Relaxed point defects in ThSiO4 (I41/amd)

Each is one defect in a periodic cell, named by the atoms that it adds and removes. Nearby atoms may have rearranged, and its site needn't be the most stable one. Unless it was free, the lattice is the bulk crystal's, which may come from another functional.

N in place of one O atom (NO31Si8Th8, charge -1), relaxed in r2SCAN:
48
Lattice="0 7.1513 -6.3276 7.1513 0 -6.3276 -7.1513 0 -6.3276" pbc="T T T"
O -1.275 5.321 -16.046
O 1.273 5.318 -16.047
Si -0.001 5.34 -15.018
O -3.574 6.636 -14.497
O 3.57 6.636 -14.496
O 0 4.093 -13.959
O -0.002 6.619 -13.992
Si -3.574 5.373 -13.454
Si 3.571 5.374 -13.454
Th -0.001 1.731 -13.379
O -4.822 5.369 -12.404
O -2.315 5.371 -12.411
O 2.312 5.375 -12.41
O 4.819 5.366 -12.404
Th 0 5.34 -11.871
N 0.001 0.482 -11.394
O -0.004 3.086 -11.283
O -3.585 3.063 -10.821
O 3.58 3.063 -10.821
Si -0.002 1.744 -10.299
Th -3.588 5.379 -10.291
Th 3.585 5.377 -10.292
O -1.27 5.35 -9.758
O 1.269 5.348 -9.758
O -1.264 1.805 -9.213
O 1.261 1.805 -9.215
Th -3.575 1.805 -8.703
Th 3.573 1.803 -8.703
Si -0.001 5.339 -8.72
O -3.569 4.117 -8.172
O 3.567 4.116 -8.174
O 0.001 4.087 -7.674
O -0.002 6.608 -7.702
Th -0.001 1.798 -7.115
O -4.807 1.832 -6.601
O -2.306 1.79 -6.576
O 2.303 1.792 -6.576
O 4.803 1.829 -6.601
Si -3.569 1.803 -5.539
Si 3.567 1.803 -5.539
Th -0.001 5.42 -5.533
O -0.001 0.505 -4.99
O -0.002 3.029 -4.994
O -3.574 0.539 -4.499
O 3.574 0.539 -4.498
Si -0.001 1.774 -3.944
O -1.273 1.77 -2.911
O 1.271 1.767 -2.911

N in place of one O atom (NO31Si8Th8, charge +1, atomic moments summing to 1.4 μB), loosely relaxed in r2SCAN:
48
Lattice="0 7.1513 -6.3276 7.1513 0 -6.3276 -7.1513 0 -6.3276" pbc="T T T"
O -1.254 5.408 -16.127
O 1.25 5.405 -16.128
Si -0.002 5.388 -15.072
O -3.578 6.615 -14.5
O 3.572 6.615 -14.5
O -0.001 4.109 -14.04
O -0.002 6.638 -14.013
Th 0.001 1.817 -13.529
Si -3.569 5.353 -13.456
Si 3.565 5.353 -13.456
O -4.839 5.336 -12.418
O 4.836 5.336 -12.418
O -2.307 5.366 -12.408
O 2.304 5.365 -12.407
Th 0 5.386 -11.887
O 0 3.055 -11.372
N 0.001 0.512 -11.149
O -3.566 3.035 -10.812
O 3.564 3.035 -10.812
Th -3.571 5.354 -10.291
Th 3.564 5.354 -10.293
Si -0.001 1.982 -10.175
O -1.258 5.367 -9.764
O 1.254 5.364 -9.763
O -1.274 1.905 -9.189
O 1.272 1.904 -9.189
Th -3.589 1.773 -8.687
Th 3.584 1.772 -8.686
Si -0.002 5.378 -8.717
O -3.61 4.087 -8.17
O 3.611 4.088 -8.171
O -0.002 4.094 -7.686
O -0.003 6.63 -7.65
Th 0.001 1.758 -7.091
O -4.881 1.747 -6.55
O -2.334 1.77 -6.573
O 2.333 1.773 -6.573
O 4.881 1.746 -6.55
Th -0.001 5.246 -5.602
Si -3.594 1.77 -5.523
Si 3.593 1.771 -5.523
O 0 0.507 -5.004
O -0.003 3.014 -5.004
O -3.597 0.516 -4.471
O 3.599 0.517 -4.47
Si -0.001 1.757 -3.961
O -1.257 1.779 -2.916
O 1.254 1.778 -2.916

N in place of one O atom (NO31Si8Th8, atomic moments summing to 0.6 μB), relaxed in r2SCAN:
48
Lattice="0 7.1513 -6.3276 7.1513 0 -6.3276 -7.1513 0 -6.3276" pbc="T T T"
O -1.268 5.34 -16.084
O 1.266 5.335 -16.085
Si 0 5.366 -15.049
O -3.575 6.627 -14.496
O 3.57 6.627 -14.495
O -0.001 4.116 -13.988
O -0.002 6.642 -14.018
Th 0 1.798 -13.457
Si -3.575 5.367 -13.45
Si 3.573 5.367 -13.449
O -4.836 5.366 -12.406
O -2.317 5.373 -12.403
O 2.314 5.374 -12.403
O 4.834 5.365 -12.406
Th -0.001 5.383 -11.878
N 0.001 0.509 -11.286
O 0 3.114 -11.32
O -3.58 3.049 -10.818
O 3.579 3.048 -10.818
Th -3.577 5.362 -10.283
Th 3.572 5.36 -10.285
Si -0.001 1.882 -10.247
O -1.265 5.374 -9.755
O 1.262 5.371 -9.755
O -1.273 1.869 -9.219
O 1.272 1.868 -9.219
Th -3.583 1.791 -8.695
Th 3.582 1.789 -8.695
Si -0.001 5.371 -8.713
O -3.581 4.101 -8.16
O 3.582 4.101 -8.161
O 0 4.099 -7.676
O -0.002 6.627 -7.668
Th 0.001 1.786 -7.115
O -4.851 1.776 -6.563
O -2.323 1.78 -6.578
O 2.322 1.782 -6.578
O 4.851 1.774 -6.562
Th 0.001 5.32 -5.561
Si -3.579 1.783 -5.529
Si 3.579 1.785 -5.528
O 0.001 0.522 -5.003
O -0.003 3.029 -5.006
O -3.586 0.527 -4.48
O 3.587 0.527 -4.48
Si 0 1.776 -3.955
O -1.263 1.786 -2.916
O 1.263 1.785 -2.915
